Relaxed surfaces of KZnCu3As2 (P2/m)

Miller indices refer to the conventional cell with roughly a = 7.2 Å, b = 4.2 Å, c = 9.0 Å, beta = 105.6°. A slab's termination, or an adsorbate's site, needn't be the most stable one. Unless it was free, the lattice is the bulk crystal's, which may come from another functional.

A (001) slab (4 As, 6 Cu, 2 K and 2 Zn atoms), relaxed in RPBE with the first 9 atoms held:
14
Lattice="4.3202 0 0 0 7.3033 0 0 0 24.4211" pbc="T T F"
K 2.16 3.671 6.822
As 2.16 1.219 8.996
As 0 4.845 9.01
Cu 0 2.389 9.464
Cu 2.16 6.024 9.499
Zn 0 7.23 10.303
Cu 2.16 3.51 10.389
Cu 2.16 0.873 11.532
Zn 0 4.456 11.618
Cu 2.16 5.666 12.424
Cu 0 1.988 12.467
As 2.16 3.146 12.945
As 0 6.869 12.918
K 0 4.409 15.142

A (001) slab with H added as an adsorbate (8 As, 12 Cu, 1 H, 4 K and 4 Zn atoms), relaxed in RPBE with the first 18 atoms held:
29
Lattice="4.3202 7.3033 0 -4.3202 7.3033 0 0 0 24.4211" pbc="T T F"
K -2.16 3.671 6.822
K 2.16 3.671 6.822
As 0 4.845 9.01
As -2.16 8.523 8.996
As 2.16 8.523 8.996
As 0 12.148 9.01
Cu 0 2.389 9.464
Cu -2.16 6.024 9.499
Cu 2.16 6.024 9.499
Cu 0 9.693 9.464
Zn 0 7.23 10.303
Zn 0 14.533 10.303
Cu -2.16 10.813 10.389
Cu 2.16 10.813 10.389
Cu -2.16 8.176 11.532
Cu 2.16 8.176 11.532
Zn 0 4.456 11.618
Zn 0 11.759 11.618
Cu -2.16 5.663 12.429
Cu 2.16 5.664 12.406
Cu -0.007 1.999 12.472
Cu 0.007 9.302 12.471
As 0.001 6.871 12.904
As -2.16 10.468 12.92
As -0.001 14.174 12.904
As 2.16 10.483 12.96
K 0.157 4.478 15.543
K -0.156 11.781 15.543
H 2.161 4.551 16.92

A (001) slab with H added as an adsorbate (8 As, 12 Cu, 1 H, 4 K and 4 Zn atoms), relaxed in RPBE with the first 18 atoms held:
29
Lattice="4.3202 7.3033 0 -4.3202 7.3033 0 0 0 24.4211" pbc="T T F"
K 0 4.398 6.784
K 0 11.702 6.784
As 0 6.841 9.01
As -2.16 10.467 8.996
As 2.16 10.467 8.996
As 0 14.145 9.01
Cu 0 1.993 9.464
Cu -2.16 5.662 9.499
Cu 2.16 5.662 9.499
Cu 0 9.297 9.464
Zn 0 4.456 10.303
Zn 0 11.759 10.303
Cu -2.16 8.176 10.389
Cu 2.16 8.176 10.389
Cu -2.16 10.813 11.532
Cu 2.16 10.813 11.532
Zn 0 7.23 11.618
Zn 0 14.533 11.618
Cu 0 2.375 12.406
Cu -2.167 6.021 12.442
Cu 2.166 6.021 12.442
Cu 0 9.683 12.429
As 0 4.823 12.884
As -2.16 8.492 12.931
As 2.16 8.492 12.931
As 0 12.119 12.929
K -2.008 3.613 15.511
K 2.007 3.615 15.51
H -0.001 3.551 16.894

A (001) slab (8 As, 12 Cu, 4 K and 4 Zn atoms), relaxed in RPBE with the first 18 atoms held:
28
Lattice="4.3202 7.3033 0 -4.3202 7.3033 0 0 0 24.4211" pbc="T T F"
K -2.16 3.671 6.822
K 2.16 3.671 6.822
As 0 4.845 9.01
As -2.16 8.523 8.996
As 2.16 8.523 8.996
As 0 12.148 9.01
Cu 0 2.389 9.464
Cu -2.16 6.024 9.499
Cu 2.16 6.024 9.499
Cu 0 9.693 9.464
Zn 0 7.23 10.303
Zn 0 14.533 10.303
Cu -2.16 10.813 10.389
Cu 2.16 10.813 10.389
Cu -2.16 8.176 11.532
Cu 2.16 8.176 11.532
Zn 0 4.456 11.618
Zn 0 11.759 11.618
Cu -2.16 5.653 12.423
Cu 2.16 5.652 12.421
Cu -0.001 1.982 12.481
Cu 0.001 9.286 12.481
As 0 6.856 12.916
As -2.16 10.437 12.946
As 2.16 10.438 12.947
As 0 14.159 12.916
K 0.004 4.413 15.159
K -0.004 11.716 15.159
